Relaxed structures from a DFT study of gaseous SnCl2(C2H4); name: dichloro(ethylene)tin

They can include metastable forms and fragments. An ion may have rearranged or come apart. Learned potentials proposed many of the starting structures.

The neutral form of SnCl2(C2H4) (2 C, 2 Cl, 4 H and 1 Sn atoms, singlet), relaxed in ωB97X-D3(BJ):
9
pbc="F F F"
Sn 0.287 -0.818 -1.802
Cl 1.952 0.872 -1.928
Cl -1.604 0.58 -2.141
C -0.443 -0.679 1.04
C 0.235 0.463 0.911
H -1.488 -0.746 0.752
H 0.013 -1.566 1.467
H 1.275 0.545 1.209
H -0.227 1.35 0.492

The cation of SnCl2(C2H4) (2 C, 2 Cl, 4 H and 1 Sn atoms, charge +1, doublet), relaxed in ωB97X-D3(BJ):
9
pbc="F F F"
Sn -1.114 0.894 0.863
Cl -1.972 1.899 -0.989
Cl -2.285 -0.94 1.526
C 1.189 0.051 0.267
C 0.543 -0.639 -0.71
H 1.418 -0.419 1.221
H 1.659 1.009 0.055
H 0.162 -1.641 -0.534
H 0.401 -0.214 -1.7

The anion of SnCl2(C2H4) (2 C, 2 Cl, 4 H and 1 Sn atoms, charge -1, doublet), relaxed in ωB97X-D3(BJ):
9
pbc="F F F"
Sn -0.119 -0.359 -3.312
Cl -1.536 -1.641 -1.726
Cl 2.052 -0.883 -2.223
C -0.72 0.462 1.326
C 0.585 0.498 1.098
H -1.158 0.934 2.203
H -1.389 -0.042 0.635
H 1.266 1.001 1.781
H 1.019 0.03 0.219

The neutral form of SnCl(C2H4) (2 C, 1 Cl, 4 H and 1 Sn atoms, doublet), relaxed in ωB97X-D3(BJ):
8
pbc="F F F"
Sn 1.706 0.474 -0.742
Cl 0.972 2.595 0.097
C -0.703 -0.358 -0.511
C -0.103 -0.634 0.69
H -1.211 0.585 -0.676
H -0.815 -1.123 -1.271
H 0.278 -1.624 0.913
H -0.125 0.085 1.501

The cation of SnCl(C2H4) (2 C, 1 Cl, 4 H and 1 Sn atoms, charge +1, singlet), relaxed in ωB97X-D3(BJ):
8
pbc="F F F"
Sn 1.854 0.482 -0.822
Cl 1.212 2.544 -0.078
C -0.794 -0.358 -0.442
C -0.186 -0.637 0.723
H -1.25 0.612 -0.62
H -0.908 -1.115 -1.214
H 0.209 -1.628 0.931
H -0.137 0.1 1.522

The anion of SnCl(C2H4) (2 C, 1 Cl, 4 H and 1 Sn atoms, charge -1, singlet), relaxed in ωB97X-D3(BJ):
8
pbc="F F F"
Sn 1.538 0.494 -0.653
Cl 0.81 2.755 0.209
C -0.53 -0.299 -0.658
C 0.126 -0.596 0.66
H -1.304 0.463 -0.664
H -0.757 -1.145 -1.304
H 0.338 -1.639 0.887
H -0.219 -0.033 1.523
